Relaxed structures from a DFT study of interstitial H in amorphous In2O3

They can include metastable forms and reference structures, such as a clean host or a free molecule. Learned potentials proposed many of the starting structures, and made any amorphous part.

A periodic cell (HIn72O108, charge +1), relaxed in HSE06:
181
Lattice="13.4645 0 0 0 13.4645 0 0 0 13.4645" pbc="T T T"
O 0.562 4.331 0.066
O 2.838 2.043 0.192
In 7.08 0.067 0.304
In 0.874 0.7 0.337
O 8.426 1.671 0.25
In 7.789 5.149 0.284
In 13.366 6.564 0.332
In 10.417 1.03 0.463
In 4.76 3.048 0.522
In 3.87 0.041 0.572
In 10.372 7.742 0.59
O 6.849 9.777 0.621
O 11.395 5.876 0.661
O 4.171 7.987 0.724
O 5.519 12.095 0.699
In 3.268 6.072 0.915
In 6.315 7.798 0.93
O 12.435 8.364 0.933
In 8.788 10.69 0.884
O 2.034 12.552 0.992
O 12.343 0.355 1.113
O 11.397 2.905 1.111
O 8.443 7.003 1.272
O 9.917 12.514 1.325
O 5.961 5.765 1.377
O 13.021 10.997 1.674
O 10.028 9.418 1.836
O 3.444 4.188 1.926
O 1.926 9.288 1.886
In 1.306 3.851 2.032
O 8.826 4.407 2.124
O 1.238 5.973 2.053
O 0.951 1.808 2.24
In 11.005 4.634 2.23
O 6.01 3.008 2.256
O 7.266 0.466 2.364
In 8.13 2.488 2.438
O 4.011 0.85 2.516
In 5.952 10.925 2.509
In 11.71 12.31 2.524
In 1.673 11.269 2.578
O 9.988 1.392 2.826
In 12.275 1.802 2.816
In 12.644 9.181 2.808
In 3.719 8.784 2.929
O 7.998 11.086 2.913
O 5.817 8.743 2.961
In 5.171 4.918 3.113
O 3.875 10.919 3.053
O 3.74 6.641 3.161
O 12.766 3.821 3.282
In 8.559 6.331 3.286
In 8.897 13.032 3.317
In 5.691 1.171 3.671
In 2.389 1.224 3.779
O 10.528 5.936 3.761
O 12.591 0.106 3.914
In 1.811 6.802 3.905
In 9.362 9.76 3.986
O 0.059 7.8 4.144
O 10.43 11.687 4.095
O 0.218 10.683 4.218
O 5.914 12.414 4.245
O 1.985 12.691 4.15
O 6.856 5.745 4.321
O 11.209 8.958 4.327
O 8.29 8.065 4.431
O 7.345 2.253 4.512
O 1.837 3.045 4.589
O 2.665 8.739 4.849
In 3.917 12.103 4.849
In 6.313 8.011 4.926
O 4.889 4.047 4.981
In 11.652 7.122 5.11
O 4.201 0.826 5.224
In 0.022 3.871 5.287
In 0.122 12.531 5.415
O 8.566 13.188 5.432
O 1.609 5.503 5.53
O 5.638 9.943 5.583
In 6.903 4.069 5.653
In 0.715 9.348 5.764
In 6.918 11.6 5.911
In 3.116 4.032 5.952
O 12.386 5.417 6.09
O 12.044 2.692 6.217
O 8.639 10.511 6.179
In 10.239 12.097 6.196
O 8.938 3.551 6.298
In 8.387 1.55 6.37
O 5.024 7.354 6.426
O 1.207 0.524 6.505
In 10.739 4.33 6.728
In 3.949 9.214 6.657
O 10.074 6.597 6.785
O 12.934 7.931 6.776
O 3.477 11.482 6.769
O 11.979 13.087 6.815
O 0.563 11.074 7.149
In 4.819 1.131 7.187
O 6.559 2.341 7.155
In 1.245 6.575 7.307
O 2.018 8.552 7.418
O 3.744 2.852 7.479
O 6.921 5.186 7.515
In 13.09 1.445 7.577
O 10.834 10.752 7.634
O 6.222 12.738 7.582
O 3.002 5.43 7.85
O 0.794 3.327 8.048
In 4.995 6.011 8.017
In 8.445 6.583 8.023
In 1.974 12.671 7.95
O 8.967 0.632 8.146
In 11.667 7.063 8.217
In 9.127 9.852 8.293
O 4.67 9.696 8.594
In 12.36 11.712 8.605
O 3.795 0.161 8.742
O 11.062 4.981 8.717
O 7.73 8.379 8.703
In 4.693 11.699 8.767
In 6.867 3.392 8.936
O 0.072 6.356 9
In 2.691 3.621 9.067
In 1.334 9.555 9.119
O 0.296 13.337 9.105
H 6.178 7.831 9.218
O 12.046 2.111 9.347
O 10.481 8.335 9.291
In 12.959 4.189 9.443
In 7.422 13.197 9.42
O 5.245 4.532 9.634
O 5.488 7.239 9.627
O 2.452 11.272 9.554
In 10.134 1.355 9.74
O 8.533 11.339 9.65
O 12.932 10.011 9.808
O 8.782 3.127 9.877
O 8.442 6.054 10.02
O 6.402 1.664 10.104
O 11.204 12.872 10.099
O 2.438 8.156 10.275
In 4.42 8.892 10.467
O 1.435 4.632 10.583
In 9.933 4.8 10.649
O 5.735 12.339 10.553
O 3.267 2.498 10.668
In 12.825 0.607 10.891
In 4.574 0.884 10.859
In 1.118 6.693 10.927
O 8.685 0.472 11.043
In 7.919 7.854 11.024
In 11.51 8.827 11.036
O 11.905 4.546 11.198
O 6.384 9.254 11.211
In 9.657 11.987 11.26
In 5.466 5.249 11.544
In 2.16 11.657 11.595
O 12.814 7.376 11.749
In 7.917 2.464 11.803
O 11.121 1.564 11.998
O 3.324 13.205 12.022
O 0.398 1.986 12.149
O 9.71 8.153 12.103
O 3.87 10.182 12.085
In 2.104 3.37 12.188
O 11.031 10.637 12.186
O 0.269 12.676 12.208
O 6.754 6.655 12.409
O 1.08 10.062 12.361
In 5.986 10.906 12.357
O 9.105 4.188 12.452
In 12.264 3.321 12.748
O 6.428 3.75 12.668
O 3.81 4.765 12.725
O 8.035 11.864 12.761
O 5.478 1.185 13.012
O 1.845 6.991 12.972
In 12.859 10.959 13.076
In 2.522 8.982 13.326

A periodic cell (HIn72O108, charge -1), relaxed in r2SCAN:
181
Lattice="13.4645 0 0 0 13.4645 0 0 0 13.4645" pbc="T T T"
O 0.57 4.33 0.054
O 8.391 1.677 0.239
O 2.817 1.972 0.219
In 13.414 6.701 0.19
In 7.084 0.024 0.27
In 7.814 5.14 0.317
In 0.875 0.691 0.386
In 10.401 1.058 0.429
In 4.739 3.027 0.53
O 4.296 7.819 0.49
In 10.437 7.759 0.6
O 5.568 11.964 0.635
In 3.889 13.455 0.571
O 11.523 5.95 0.711
In 8.898 10.659 0.729
In 3.22 6.078 0.819
O 12.495 8.575 0.756
In 6.381 7.844 0.951
O 2.049 12.535 0.998
O 12.341 0.43 1.127
O 11.336 2.948 1.095
O 8.591 7.015 1.23
O 9.934 12.527 1.221
O 13.072 11.025 1.701
O 6.343 5.879 1.776
O 1.274 6.247 1.805
O 2.109 9.311 1.827
O 10.184 9.491 1.842
O 3.51 4.234 1.893
In 1.268 3.993 2.016
O 8.823 4.388 2.143
In 10.957 4.702 2.242
O 7.19 0.445 2.344
O 0.924 1.903 2.284
O 5.999 3.021 2.271
In 8.105 2.478 2.42
O 4.005 0.813 2.537
In 11.714 12.35 2.467
O 5.811 9.063 2.571
In 5.892 11.138 2.596
In 1.691 11.247 2.593
O 7.994 11.095 2.697
O 9.952 1.368 2.79
In 12.224 1.844 2.839
In 12.533 9.219 2.788
In 3.818 8.812 3.018
O 3.758 6.682 3.124
In 5.136 4.986 3.196
In 8.349 6.314 3.236
O 3.818 11.001 3.174
In 8.863 13.015 3.247
O 12.573 3.835 3.352
H 1.553 4.637 3.645
In 5.66 1.279 3.702
O 10.405 6.061 3.705
In 2.358 1.297 3.774
In 1.773 6.721 3.819
O 12.533 0.125 3.93
In 9.321 9.77 3.897
O 10.414 11.693 3.999
O 0.013 7.782 4.056
O 1.915 12.755 4.139
O 8.136 8.145 4.227
O 0.207 10.691 4.238
O 5.905 12.474 4.3
O 11.181 9.014 4.386
O 7.374 2.27 4.511
O 6.855 5.789 4.604
O 2.645 8.72 4.818
In 3.843 12.203 4.9
O 4.858 3.91 4.955
O 1.785 2.788 5.053
In 11.596 7.114 5.076
O 4.184 0.858 5.248
In 0.05 3.898 5.262
In 0.118 12.551 5.406
O 8.568 13.188 5.385
O 1.661 5.559 5.601
O 5.665 9.873 5.566
In 6.868 4.05 5.743
In 6.708 8.001 5.679
In 0.676 9.309 5.724
In 6.895 11.589 5.912
O 8.653 10.534 5.993
In 3.129 4.05 6.054
O 12.404 5.431 6.083
In 10.265 12.094 6.097
O 12.046 2.695 6.235
In 8.43 1.54 6.341
O 8.925 3.55 6.369
O 1.215 0.463 6.566
O 4.966 7.281 6.607
In 3.909 9.165 6.597
In 10.751 4.325 6.723
O 10.071 6.526 6.73
O 12.878 7.956 6.751
O 3.464 11.47 6.789
O 11.975 13.096 6.803
O 6.577 2.279 7.141
In 4.817 1.104 7.217
O 0.542 11.024 7.238
In 1.272 6.577 7.347
O 1.968 8.563 7.351
O 10.826 10.722 7.535
In 13.134 1.484 7.596
O 3.811 2.842 7.555
O 6.902 5.151 7.648
O 7.702 8.317 7.562
O 6.216 12.704 7.582
O 2.997 5.417 7.938
In 1.966 12.659 8.013
O 8.987 0.646 8.144
O 0.809 3.32 8.102
In 8.497 6.516 8.096
In 9.082 9.795 8.104
In 11.633 7.056 8.162
In 4.993 6.054 8.292
O 4.665 9.619 8.521
In 12.294 11.736 8.573
O 3.816 0.118 8.78
O 10.977 5.012 8.752
In 4.686 11.621 8.778
In 6.84 3.34 8.934
O 0.015 6.334 8.975
In 1.23 9.624 9.02
In 2.742 3.619 9.135
O 10.309 8.298 9.19
O 0.276 13.329 9.151
O 12.049 2.128 9.362
In 7.439 13.178 9.382
In 12.938 4.189 9.47
O 8.552 11.276 9.535
O 2.454 11.261 9.569
O 5.166 4.314 9.66
In 10.127 1.419 9.759
O 12.817 10.026 9.81
O 8.757 3.19 9.908
O 6.407 1.607 10.113
O 8.344 6.244 10.123
O 2.331 8.245 10.122
O 11.182 12.872 10.074
O 4.971 6.856 10.191
In 4.406 8.786 10.388
O 5.768 12.304 10.523
O 1.411 4.618 10.602
O 3.168 2.375 10.7
In 9.877 4.926 10.697
In 4.564 0.838 10.848
In 1.153 6.72 10.822
O 6.48 9.301 10.777
In 12.808 0.556 10.939
In 11.433 8.8 10.941
O 8.686 0.466 11.016
O 11.872 4.599 11.219
In 9.649 11.964 11.191
In 7.852 7.932 11.434
In 5.37 5.294 11.52
O 12.813 7.401 11.645
In 2.103 11.641 11.608
In 7.871 2.483 11.803
O 11.095 1.583 11.963
O 3.981 10.139 12.003
O 3.345 13.133 12.024
O 9.838 7.938 12.067
O 0.36 1.956 12.183
In 2.072 3.33 12.212
O 10.914 10.568 12.23
In 6.095 10.819 12.179
O 0.193 12.575 12.269
O 1.138 9.986 12.352
O 9.132 4.182 12.481
O 6.726 6.59 12.573
O 6.404 3.784 12.698
O 3.772 4.67 12.728
O 8.03 11.895 12.673
In 12.242 3.35 12.755
O 1.903 7.026 12.787
O 5.469 1.156 13.013
In 12.839 10.696 13.108
In 2.678 8.972 13.28
O 7.359 9.407 13.386

A periodic cell (HIn72O108, charge -1), relaxed in HSE06:
181
Lattice="13.4645 0 0 0 13.4645 0 0 0 13.4645" pbc="T T T"
O 0.58 4.357 0.056
O 8.386 1.65 0.213
In 7.063 0.019 0.255
O 2.783 2.042 0.258
In 7.738 5.125 0.317
In 13.445 6.611 0.252
In 0.855 0.742 0.388
In 10.397 1.022 0.422
In 4.752 3.05 0.537
O 4.276 7.927 0.537
In 3.869 0.007 0.582
O 5.552 11.968 0.629
O 11.506 5.81 0.665
In 10.432 7.647 0.67
In 8.866 10.622 0.734
In 3.359 6.109 0.869
In 6.36 7.833 0.945
O 12.466 8.365 0.911
O 12.336 0.36 1.106
O 11.38 2.895 1.091
O 2.017 12.604 1.051
O 9.948 12.461 1.191
O 8.486 6.979 1.282
O 6.016 5.795 1.489
O 13.043 10.966 1.664
O 1.424 6.207 1.841
O 2.115 9.334 1.849
O 10.104 9.414 1.833
In 1.417 3.946 1.954
O 3.5 4.219 1.974
O 8.788 4.378 2.125
In 10.918 4.628 2.247
O 7.18 0.423 2.323
O 0.849 1.933 2.305
O 6.001 2.996 2.266
In 8.1 2.459 2.42
In 11.7 12.288 2.449
O 3.991 0.825 2.537
O 5.844 9.064 2.594
In 5.898 11.141 2.579
In 1.691 11.254 2.598
O 9.9 1.289 2.704
O 7.989 11.076 2.707
In 12.152 1.771 2.841
In 12.564 9.179 2.802
In 3.847 8.832 2.992
In 5.199 4.979 3.208
O 3.815 6.705 3.163
O 3.839 11.017 3.166
In 8.845 12.983 3.225
In 8.467 6.345 3.298
H 0.482 4.633 3.359
O 10.517 6.237 3.535
In 5.662 1.252 3.686
In 2.34 1.269 3.753
O 11.804 3.538 3.771
In 1.83 6.796 3.814
O 12.532 0.049 3.896
In 9.335 9.74 3.882
O 10.389 11.665 3.98
O 0.069 7.81 4.101
O 0.227 10.692 4.229
O 1.933 12.745 4.151
O 8.157 8.125 4.345
O 5.921 12.48 4.287
O 6.938 5.591 4.395
O 11.202 9.021 4.387
O 7.375 2.225 4.509
O 2.693 8.771 4.822
O 1.795 2.892 4.857
In 3.868 12.194 4.901
O 4.876 3.962 4.994
In 13.421 3.869 5.095
In 11.637 7.123 5.081
O 4.203 0.847 5.246
In 0.123 12.551 5.404
O 8.614 13.193 5.386
O 1.697 5.551 5.487
In 6.898 4.023 5.724
In 0.695 9.316 5.725
O 5.663 9.997 5.654
In 6.788 8.257 5.826
In 6.942 11.684 5.918
In 3.113 4.03 6.017
O 12.443 5.429 6.046
O 8.633 10.529 6.016
In 10.295 12.056 6.065
In 8.443 1.539 6.348
O 12.157 2.724 6.377
O 8.967 3.535 6.364
O 1.223 0.469 6.551
O 5.082 7.362 6.633
In 3.903 9.177 6.611
In 10.807 4.299 6.717
O 10.106 6.512 6.729
O 12.886 7.95 6.753
O 3.465 11.494 6.788
O 11.988 13.063 6.782
O 6.582 2.284 7.141
In 4.813 1.12 7.211
O 0.564 11.017 7.224
In 1.239 6.53 7.261
O 1.971 8.52 7.341
O 3.752 2.818 7.527
O 10.84 10.737 7.539
O 6.926 5.153 7.617
O 6.226 12.734 7.596
In 13.199 1.487 7.652
O 7.79 8.337 7.671
O 3.011 5.413 7.861
In 1.978 12.664 7.992
In 8.524 6.479 8.069
O 8.961 0.67 8.163
O 0.859 3.273 8.232
In 11.655 7.057 8.183
In 9.147 9.815 8.176
In 5 6.056 8.254
O 4.634 9.641 8.536
In 12.313 11.739 8.577
O 11.012 5.009 8.742
O 3.824 0.128 8.777
In 4.695 11.639 8.762
In 6.856 3.326 8.928
O 0.052 6.328 8.951
In 1.245 9.621 8.993
In 2.773 3.644 9.135
O 0.287 13.34 9.133
O 10.409 8.334 9.238
O 12.049 2.12 9.394
In 7.438 13.184 9.404
In 12.962 4.202 9.485
O 2.448 11.275 9.544
O 5.204 4.333 9.623
O 8.571 11.291 9.566
In 10.133 1.405 9.754
O 12.857 10.042 9.807
O 8.757 3.186 9.906
O 6.408 1.606 10.124
O 8.442 6.285 10.098
O 11.202 12.877 10.08
O 4.888 6.831 10.163
O 2.313 8.299 10.172
In 4.409 8.777 10.387
O 5.765 12.296 10.519
O 1.461 4.67 10.613
O 3.228 2.436 10.723
In 9.886 4.899 10.688
In 1.165 6.749 10.845
O 6.477 9.269 10.8
In 12.815 0.614 10.918
In 4.566 0.853 10.856
O 8.697 0.466 11.011
In 11.491 8.807 11.006
O 11.866 4.57 11.208
In 9.664 11.984 11.205
In 7.891 7.932 11.435
In 5.36 5.293 11.502
In 2.167 11.633 11.573
O 12.833 7.384 11.686
In 7.889 2.494 11.803
O 11.1 1.575 11.98
O 3.963 10.136 11.991
O 3.34 13.161 12.037
O 0.362 2.004 12.185
In 2.082 3.37 12.203
O 9.839 8.032 12.154
O 10.995 10.621 12.194
In 6.087 10.802 12.177
O 0.266 12.67 12.218
O 1.127 10.076 12.411
O 9.086 4.213 12.468
O 6.738 6.591 12.509
O 6.386 3.76 12.65
O 8.027 11.883 12.676
In 12.239 3.373 12.773
O 3.798 4.687 12.776
O 1.912 7.026 12.826
O 5.438 1.158 13.044
In 12.862 10.928 13.055
In 2.622 8.974 13.286
O 7.309 9.414 13.405

A periodic cell (HIn72O108, charge -1), relaxed in r2SCAN:
181
Lattice="13.4645 0 0 0 13.4645 0 0 0 13.4645" pbc="T T T"
O 0.554 4.282 0.117
In 7.1 0.024 0.228
O 8.399 1.673 0.233
O 2.789 2.019 0.224
In 0.896 0.688 0.295
In 7.744 5.115 0.333
In 13.382 6.474 0.327
In 10.399 1.003 0.394
O 4.256 7.803 0.378
In 4.722 3.012 0.572
O 11.422 5.719 0.579
O 5.608 11.966 0.572
In 3.894 13.402 0.573
In 10.425 7.628 0.662
In 8.921 10.609 0.705
In 3.248 6.062 0.943
O 2.016 12.489 0.931
O 12.339 0.315 1.042
In 6.305 7.819 0.956
O 12.455 8.236 0.979
O 11.341 2.855 1.097
O 9.934 12.491 1.224
O 8.51 6.971 1.296
O 6.081 5.798 1.574
O 13.027 10.934 1.597
O 10.163 9.426 1.838
O 2.057 9.223 1.91
O 3.473 4.201 2.018
In 1.349 3.756 2.105
O 1.225 5.883 2.09
O 0.911 1.717 2.223
O 8.81 4.364 2.16
In 10.966 4.602 2.241
O 7.197 0.401 2.322
O 5.998 2.993 2.288
In 8.091 2.448 2.438
O 4.014 0.838 2.461
In 5.937 11.119 2.522
In 1.641 11.21 2.541
In 11.731 12.274 2.456
O 5.786 9.028 2.619
O 8.012 11.062 2.686
O 9.947 1.35 2.794
In 12.244 1.765 2.77
In 12.506 9.189 2.808
O 3.862 11.116 2.873
O 3.728 6.772 3.127
In 3.785 8.914 3.128
In 5.172 4.967 3.219
In 8.88 12.992 3.225
O 12.703 3.776 3.28
In 8.445 6.296 3.305
O 10.502 6.052 3.647
In 5.652 1.166 3.692
In 2.39 1.136 3.77
O 12.513 0.086 3.906
In 1.76 6.674 3.923
In 9.301 9.746 3.889
O 10.407 11.662 3.987
O 0.074 7.865 4.101
O 1.916 12.631 4.142
O 0.085 10.704 4.173
O 8.14 8.107 4.309
O 5.877 12.421 4.278
O 11.136 8.982 4.402
O 7.335 2.209 4.527
O 1.804 2.983 4.453
O 6.88 5.656 4.47
O 2.841 9.714 4.934
In 3.817 11.905 4.865
O 4.838 3.962 5.005
In 11.642 7.123 5.082
O 4.139 0.767 5.195
In 13.418 3.781 5.288
In 0.102 12.543 5.401
O 8.578 13.18 5.383
O 1.463 5.263 5.521
H 2.337 7.45 5.493
In 6.844 4.027 5.745
In 0.753 9.393 5.715
O 5.665 10 5.665
In 6.739 8.187 5.771
In 6.925 11.687 5.932
In 3.043 3.931 5.955
O 12.327 5.397 6.043
O 8.636 10.527 6.007
In 10.275 12.06 6.073
O 11.941 2.661 6.23
In 8.391 1.53 6.353
O 8.887 3.545 6.37
O 1.188 0.568 6.47
O 5.001 7.394 6.622
In 10.688 4.358 6.748
O 10.061 6.574 6.743
O 12.941 7.954 6.723
In 3.926 9.269 6.738
O 11.947 13.108 6.793
O 3.553 11.67 6.915
In 4.773 1.047 7.165
O 6.514 2.288 7.151
In 1.306 6.606 7.192
O 0.554 11.119 7.155
O 1.983 8.639 7.442
O 3.595 2.698 7.46
O 10.858 10.708 7.523
In 13.075 1.477 7.581
O 6.898 5.181 7.638
O 6.23 12.766 7.616
O 7.705 8.362 7.657
O 3.006 5.4 7.796
O 0.77 3.332 8.038
In 1.982 12.756 7.972
In 8.5 6.538 8.114
In 9.117 9.815 8.137
O 8.961 0.684 8.163
In 4.973 6.069 8.245
In 11.677 7.094 8.16
O 4.654 9.676 8.642
In 12.316 11.747 8.556
O 10.984 5.056 8.752
In 4.672 11.69 8.85
O 3.823 0.196 8.852
In 6.829 3.357 8.933
O 0.088 6.364 8.919
In 2.738 3.645 9.084
In 1.259 9.63 9.117
O 0.27 13.389 9.074
O 10.362 8.322 9.224
O 12.027 2.168 9.342
In 12.949 4.238 9.432
In 7.428 13.21 9.407
O 8.556 11.304 9.53
O 5.113 4.314 9.605
O 2.417 11.326 9.566
In 10.112 1.45 9.766
O 12.832 10.06 9.832
O 8.755 3.221 9.897
O 8.376 6.275 10.137
O 11.202 12.894 10.058
O 6.423 1.654 10.162
O 4.907 6.831 10.168
O 2.315 8.29 10.323
In 4.416 8.766 10.476
O 1.419 4.651 10.581
O 5.782 12.338 10.573
O 3.168 2.454 10.695
In 9.883 4.935 10.711
O 6.479 9.289 10.814
In 12.818 0.643 10.867
In 4.556 0.914 10.876
In 1.113 6.726 10.886
O 8.689 0.477 11.028
In 11.456 8.792 10.998
O 11.882 4.596 11.193
In 9.661 11.984 11.171
In 5.318 5.285 11.521
In 7.863 7.931 11.472
In 2.2 11.613 11.629
O 12.789 7.374 11.706
In 7.858 2.502 11.802
O 11.084 1.604 11.942
O 3.316 13.206 12.03
O 0.348 2.007 12.143
O 9.831 7.995 12.146
O 3.95 10.163 12.05
O 0.264 12.664 12.143
In 2.062 3.38 12.214
O 10.936 10.603 12.22
In 6.105 10.82 12.191
O 1.106 10.035 12.408
O 9.096 4.194 12.485
O 6.717 6.578 12.543
O 6.362 3.769 12.672
O 8.071 11.868 12.662
In 12.213 3.377 12.763
O 3.759 4.679 12.804
O 5.456 1.158 13.03
O 1.806 6.946 12.973
In 12.841 10.955 12.99
In 2.59 8.932 13.32
O 7.315 9.396 13.434

A periodic cell (HIn72O108, charge -1), relaxed in HSE06:
181
Lattice="13.4645 0 0 0 13.4645 0 0 0 13.4645" pbc="T T T"
O 7.247 9.426 0.013
O 0.547 4.273 0.108
In 7.088 0.027 0.233
O 8.392 1.658 0.213
O 2.797 2.03 0.212
In 0.891 0.695 0.289
In 7.731 5.123 0.333
O 4.235 7.784 0.342
In 10.386 1.004 0.401
In 13.361 6.471 0.355
In 4.726 3.03 0.557
O 11.404 5.743 0.589
O 5.598 11.981 0.584
In 3.894 13.431 0.565
In 10.407 7.646 0.672
In 8.852 10.619 0.736
In 3.237 6.064 0.945
In 6.267 7.818 0.949
O 2.022 12.527 0.948
O 12.332 0.309 1.035
O 12.436 8.216 1.029
O 11.341 2.853 1.077
O 9.922 12.49 1.23
O 8.492 6.966 1.302
O 6.037 5.799 1.538
O 13.02 10.942 1.595
O 10.101 9.432 1.816
O 2.072 9.267 1.89
O 3.467 4.207 2.003
In 1.351 3.75 2.072
O 8.807 4.349 2.129
O 1.201 5.855 2.118
O 0.912 1.727 2.207
In 10.95 4.595 2.22
O 7.205 0.41 2.32
O 5.986 2.986 2.28
In 8.078 2.453 2.445
In 11.712 12.266 2.441
O 4.016 0.834 2.463
In 5.912 11.111 2.522
In 1.652 11.238 2.54
O 5.735 9.034 2.604
In 12.242 1.748 2.744
O 7.985 11.072 2.713
O 9.934 1.35 2.777
In 12.572 9.188 2.823
O 3.851 11.117 2.919
O 3.692 6.781 3.115
In 3.753 8.914 3.143
In 5.183 4.949 3.199
In 8.879 12.995 3.222
O 12.67 3.743 3.262
In 8.46 6.311 3.305
O 10.498 6.049 3.625
In 2.397 1.141 3.748
In 5.655 1.145 3.683
O 12.512 0.071 3.877
In 9.304 9.735 3.873
In 1.76 6.635 3.952
O 10.395 11.653 3.977
O 0.113 7.866 4.118
O 1.92 12.65 4.147
O 0.12 10.694 4.168
O 8.125 8.111 4.335
O 11.142 8.954 4.346
O 5.872 12.419 4.279
O 6.92 5.56 4.388
O 7.315 2.197 4.527
O 1.801 2.967 4.452
In 3.814 11.92 4.882
O 4.83 4.032 5.022
O 2.85 9.674 4.963
In 11.652 7.117 5.061
O 4.152 0.779 5.195
In 13.401 3.773 5.243
In 0.1 12.552 5.392
O 8.594 13.193 5.38
H 2.357 7.399 5.538
O 1.447 5.229 5.552
In 6.847 4.021 5.738
In 0.764 9.392 5.732
O 5.665 10.044 5.723
In 6.784 8.296 5.839
In 3.038 3.914 5.947
In 6.935 11.72 5.931
O 12.289 5.372 5.967
O 8.621 10.534 6.008
In 10.278 12.055 6.054
O 11.978 2.671 6.258
In 8.376 1.53 6.357
O 8.901 3.527 6.354
O 1.173 0.558 6.487
In 10.694 4.345 6.748
O 5.069 7.429 6.669
O 12.944 7.925 6.709
O 10.072 6.563 6.766
In 3.928 9.256 6.756
O 11.939 13.102 6.772
O 3.544 11.685 6.914
O 0.546 11.135 7.111
In 4.762 1.058 7.165
O 6.505 2.295 7.151
In 1.325 6.607 7.204
O 3.589 2.706 7.46
O 1.978 8.645 7.466
O 10.857 10.726 7.508
In 13.077 1.471 7.596
O 6.916 5.176 7.629
O 6.231 12.776 7.616
O 7.762 8.377 7.696
O 3.02 5.396 7.808
In 1.97 12.744 7.966
O 0.77 3.297 8.114
In 8.501 6.527 8.103
O 8.928 0.697 8.169
In 4.986 6.054 8.246
In 11.687 7.088 8.158
In 9.155 9.828 8.165
In 12.328 11.739 8.537
O 11.011 5.035 8.742
O 4.616 9.696 8.663
O 3.822 0.197 8.844
In 4.673 11.704 8.834
In 6.837 3.338 8.932
O 0.093 6.356 8.914
In 2.712 3.64 9.077
O 0.262 13.376 9.07
O 10.422 8.347 9.226
In 1.287 9.613 9.157
O 12.009 2.144 9.348
In 12.945 4.231 9.447
In 7.428 13.2 9.417
O 8.574 11.304 9.544
O 5.167 4.328 9.614
O 2.402 11.334 9.566
In 10.107 1.423 9.757
O 12.857 10.056 9.797
O 8.749 3.204 9.897
O 11.204 12.884 10.045
O 8.45 6.301 10.124
O 6.423 1.648 10.175
O 4.91 6.829 10.16
O 2.319 8.273 10.363
In 4.433 8.758 10.48
O 1.415 4.663 10.596
O 5.785 12.322 10.556
O 3.188 2.48 10.688
In 9.883 4.897 10.696
O 6.49 9.273 10.84
In 12.811 0.629 10.86
In 4.553 0.924 10.866
In 1.098 6.721 10.907
O 8.697 0.464 11.018
In 11.472 8.811 11.003
O 11.865 4.558 11.196
In 9.671 11.985 11.177
In 5.314 5.293 11.523
In 7.878 7.917 11.464
In 2.223 11.621 11.62
O 12.783 7.385 11.711
In 7.847 2.507 11.806
O 11.097 1.57 11.957
O 3.956 10.155 12.04
O 3.345 13.199 12.024
O 0.36 1.996 12.129
O 0.291 12.683 12.139
In 2.068 3.383 12.206
O 9.815 8.088 12.174
O 11.008 10.638 12.168
In 6.097 10.818 12.193
O 1.126 10.07 12.421
O 9.056 4.207 12.461
O 6.727 6.579 12.528
O 6.353 3.775 12.673
O 8.067 11.87 12.669
In 12.23 3.338 12.75
O 3.754 4.69 12.796
O 5.456 1.165 13.034
O 1.771 6.949 13.006
In 12.867 10.996 12.993
In 2.584 8.928 13.31
